Relaxed structures: TiCu7Al5

One point defect at a time was put into TiCu7Al5: Al vacancy (next to 5 Al, 8 Cu and 1 Ti); Al vacancy (next to 6 Al, 7 Cu and 1 Ti); Cu vacancy (site 3 of 3). The perfect cell has 26 atoms. Its lattice was held, and the atoms relaxed.

A neutral Al vacancy (next to 5 Al, 8 Cu and 1 Ti) in TiCu7Al5 (C2), 26-atom cell, relaxed in r2SCAN:
25
Lattice="2.432 -4.1962 4.2223 2.432 -4.1962 -4.2223 7.2959 4.1962 -4.2223" pbc="T T T"
Al 7.308 -1.339 -4.309
Al 7.31 1.357 -4.299
Cu 9.744 -2.378 -4.231
Cu 4.847 -2.302 -4.229
Al 4.864 0 -2.922
Cu 4.873 -4.184 -2.47
Cu 9.719 -4.208 -2.47
Cu 6.085 -2.068 -2.151
Cu 8.519 -2.063 -2.169
Cu 8.509 2.079 -2.157
Cu 3.626 -2.09 -2.142
Cu 6.102 2.09 -2.142
Al 2.415 0.004 -1.611
Al 7.313 -0.004 -1.611
Al 7.296 -4.196 -1.389
Al 4.85 -5.554 -0.076
Al 4.852 -2.858 -0.086
Cu 7.313 -1.894 -0.007
Cu 2.416 -1.818 -0.009
Ti 4.864 0 0
Al 2.432 -4.196 1.099
Cu 3.651 -6.275 2.065
Cu 3.641 -2.133 2.053
Cu 6.075 -2.128 2.071
Ti 2.432 -4.196 4.218

A neutral Al vacancy (next to 5 Al, 8 Cu and 1 Ti) in TiCu7Al5 (C2), 26-atom cell, relaxed in PBEsol:
25
Lattice="2.4312 -4.1831 4.2119 2.4312 -4.1831 -4.2119 7.2935 4.1831 -4.2119" pbc="T T T"
Al 7.315 -1.339 -4.308
Al 7.316 1.356 -4.297
Ti 7.293 -4.183 -4.208
Cu 4.85 -2.274 -4.221
Cu 9.736 -2.348 -4.224
Ti 2.431 -4.183 -4.15
Al 4.862 0 -2.905
Cu 4.883 -4.17 -2.5
Cu 9.704 -4.196 -2.5
Cu 8.517 -2.052 -2.163
Cu 8.5 2.086 -2.158
Cu 3.62 -2.092 -2.146
Cu 6.085 -2.057 -2.149
Cu 6.104 2.092 -2.146
Al 2.411 0.001 -1.571
Al 7.313 -0.001 -1.571
Al 7.293 -4.183 -1.399
Al 4.84 -5.539 -0.086
Al 4.841 -2.844 -0.096
Cu 7.306 -1.909 -0.009
Cu 2.42 -1.835 -0.012
Al 2.431 -4.183 1.111
Cu 3.638 -2.131 2.049
Cu 3.656 -6.269 2.054
Cu 6.071 -2.126 2.063

A neutral Al vacancy (next to 6 Al, 7 Cu and 1 Ti) in TiCu7Al5 (C2), 26-atom cell, relaxed in r2SCAN:
25
Lattice="2.432 -4.1962 4.2223 2.432 -4.1962 -4.2223 7.2959 4.1962 -4.2223" pbc="T T T"
Al 9.727 -0.009 -5.635
Cu 9.705 -2.19 -4.253
Al 7.301 1.255 -4.307
Ti 7.26 -4.181 -4.202
Cu 4.867 -2.27 -4.241
Al 4.879 0.003 -2.91
Al 9.718 -0.011 -2.923
Cu 9.713 -4.181 -2.717
Cu 4.869 -4.192 -2.542
Cu 3.645 -2.077 -2.156
Cu 6.098 -2.065 -2.179
Cu 8.51 -2.085 -2.151
Cu 6.084 2.101 -2.165
Cu 8.501 2.05 -2.167
Cu 10.941 -2.104 -2.148
Al 2.44 0.012 -1.598
Al 7.283 0.009 -1.485
Al 7.297 -4.194 -1.41
Al 4.856 -5.542 -0.077
Al 4.869 -2.85 -0.075
Cu 7.3 -1.973 -0.025
Cu 2.427 -1.901 -0.021
Ti 0.033 -0.011 0.008
Cu 3.656 -2.12 2.066
Cu 6.098 -2.087 2.095

A neutral Al vacancy (next to 6 Al, 7 Cu and 1 Ti) in TiCu7Al5 (C2), 26-atom cell, relaxed in PBEsol:
25
Lattice="2.4312 -4.1831 4.2119 2.4312 -4.1831 -4.2119 7.2935 4.1831 -4.2119" pbc="T T T"
Al 9.712 -0.01 -5.633
Al 7.299 1.251 -4.299
Ti 7.249 -4.126 -4.19
Cu 4.862 -2.255 -4.231
Cu 9.7 -2.169 -4.242
Al 4.883 -0.003 -2.894
Al 9.708 -0.011 -2.906
Cu 9.714 -4.171 -2.739
Cu 4.865 -4.18 -2.559
Cu 3.642 -2.073 -2.152
Cu 6.101 -2.066 -2.179
Cu 8.495 2.045 -2.161
Cu 6.08 2.088 -2.154
Cu 8.506 -2.084 -2.149
Cu 10.936 -2.096 -2.144
Cu 3.671 2.098 -2.113
Al 2.437 0.011 -1.574
Al 7.305 -4.188 -1.416
Al 7.283 0.003 -1.449
Al 4.854 -5.526 -0.08
Al 4.87 -2.819 -0.075
Cu 7.301 -1.989 -0.023
Cu 2.425 -1.907 -0.021
Ti 0.042 -0.014 0.009
Cu 3.655 -2.112 2.061

A neutral Cu vacancy (site 3 of 3) in TiCu7Al5 (C2), 26-atom cell, relaxed in r2SCAN:
25
Lattice="2.432 -4.1962 4.2223 2.432 -4.1962 -4.2223 7.2959 4.1962 -4.2223" pbc="T T T"
Al 9.686 0.038 -5.639
Al 7.352 1.384 -4.363
Al 7.318 -1.336 -4.292
Cu 4.865 -2.294 -4.239
Cu 9.778 -2.3 -4.201
Al 4.849 -0.01 -2.939
Cu 4.864 -4.191 -2.51
Cu 9.759 -4.171 -2.516
Cu 3.579 -2.103 -2.181
Cu 6.078 -2.068 -2.153
Cu 8.547 -2.06 -2.152
Cu 6.088 2.08 -2.16
Cu 8.506 2.084 -2.157
Al 2.381 -0.054 -1.613
Al 7.3 0.006 -1.591
Al 7.313 -4.189 -1.42
Al 4.842 -2.852 -0.087
Al 4.834 -5.558 -0.05
Cu 2.41 -1.904 -0.036
Cu 7.301 -1.912 -0.023
Ti 0.016 0.005 -0.007
Ti 4.849 0.003 -0.017
Al 2.452 -4.228 1.287
Cu 3.653 -2.12 2.067
Cu 6.078 -2.138 2.074

A neutral Cu vacancy (site 3 of 3) in TiCu7Al5 (C2), 26-atom cell, relaxed in PBEsol:
25
Lattice="2.4312 -4.1831 4.2119 2.4312 -4.1831 -4.2119 7.2935 4.1831 -4.2119" pbc="T T T"
Al 9.671 0.048 -5.64
Al 7.358 1.393 -4.37
Al 7.314 -1.337 -4.285
Ti 2.449 -4.176 -4.215
Cu 4.864 -2.276 -4.228
Cu 9.775 -2.278 -4.19
Al 4.85 -0.009 -2.923
Cu 4.863 -4.179 -2.534
Cu 9.752 -4.159 -2.537
Cu 3.583 -2.096 -2.173
Cu 8.536 -2.054 -2.152
Cu 6.089 2.075 -2.158
Cu 8.502 2.079 -2.152
Cu 6.076 -2.06 -2.147
Al 2.38 -0.057 -1.58
Al 7.298 0.008 -1.555
Al 7.308 -4.177 -1.428
Al 4.844 -2.838 -0.088
Al 4.828 -5.549 -0.042
Cu 2.416 -1.914 -0.031
Cu 7.299 -1.92 -0.023
Ti 4.843 0.002 -0.014
Al 2.459 -4.223 1.298
Cu 3.65 -2.116 2.068
Cu 6.076 -2.132 2.069
